Relaxed structures: Fm-3m MgO(100) on Fm-3m SrS(100)

2 cells of MgO(100) on 1 of SrS(100), with [010] along [011]; the film is strained by +1.8% and +1.8% in the plane and −0.7% along its normal. The learned potential PET-MAD placed the film on the substrate, for up to three pairs of terminations. DFT then relaxed up to 6 Å on each side of the interface, with the rest of the substrate held and the rest of the film rigid, and the same atoms of each slab alone.

The interface (18 Mg, 18 O, 6 S and 6 Sr atoms), relaxed in r2SCAN+rVV10:
48
Lattice="4.2603 0 0 0 4.2603 0 0 0 48" pbc="T T F"
S 0.004 0.003 6.649
Sr 2.134 2.133 6.695
Sr 0.005 0.004 9.636
S 2.133 2.134 9.652
S 0 0 12.659
Sr 2.13 2.13 12.659
Sr 0 0 15.671
S 2.13 2.13 15.671
Sr 2.13 2.129 18.686
S 0 4.26 18.672
Sr 4.259 4.259 21.631
S 2.13 2.129 21.655
Mg 2.141 2.133 24.583
O 2.142 0.003 24.689
O 0.011 2.134 24.689
Mg 0.012 0.003 24.867
O 0.012 0.003 26.839
Mg 2.142 0.003 26.81
Mg 0.011 2.134 26.81
O 2.142 2.133 26.793
Mg 0.012 0.003 28.907
O 2.142 0.003 28.891
O 0.011 2.134 28.891
Mg 2.142 2.133 28.887
O 0.012 0.003 30.974
Mg 2.142 0.003 30.974
Mg 0.012 2.133 30.974
O 2.142 2.133 30.974
Mg 0.012 0.003 33.051
O 2.142 0.003 33.051
O 0.012 2.133 33.051
Mg 2.142 2.133 33.051
O 0.012 0.003 35.128
Mg 2.142 0.003 35.128
Mg 0.012 2.133 35.128
O 2.142 2.133 35.128
Mg 0.01 0.002 37.207
O 2.14 0.002 37.191
O 0.01 2.132 37.191
Mg 2.14 2.132 37.207
O 0.009 0.001 39.266
Mg 2.141 0.002 39.284
Mg 0.011 2.132 39.284
O 2.14 2.131 39.266
Mg 0.011 0 41.352
O 2.141 0 41.373
O 0.011 2.131 41.373
Mg 2.141 2.13 41.352

The strained slab of Fm-3m MgO(100) alone (18 Mg and 18 O atoms), relaxed in r2SCAN+rVV10:
36
Lattice="4.2603 0 0 0 4.2603 0 0 0 30.24" pbc="T T F"
Mg 0.013 0.005 6.824
O 2.143 0.005 6.781
O 0.013 2.135 6.781
Mg 2.143 2.135 6.824
O 0.013 0.005 8.888
Mg 2.143 0.005 8.881
Mg 0.013 2.135 8.881
O 2.143 2.135 8.888
Mg 0.013 0.005 10.965
O 2.143 0.005 10.964
O 0.013 2.135 10.964
Mg 2.143 2.135 10.965
O 0.013 0.005 13.043
Mg 2.143 0.005 13.043
Mg 0.013 2.135 13.043
O 2.143 2.135 13.043
Mg 0.013 0.005 15.12
O 2.143 0.005 15.12
O 0.013 2.135 15.12
Mg 2.143 2.135 15.12
O 0.013 0.005 17.197
Mg 2.143 0.005 17.197
Mg 0.013 2.135 17.197
O 2.143 2.135 17.197
Mg 0.011 0.004 19.276
O 2.141 0.004 19.26
O 0.011 2.134 19.26
Mg 2.141 2.134 19.276
O 0.011 0.003 21.335
O 2.141 2.133 21.335
Mg 2.142 0.003 21.353
Mg 0.012 2.134 21.353
Mg 0.012 0.002 23.421
O 2.142 0.002 23.442
O 0.012 2.132 23.442
Mg 2.143 2.132 23.421
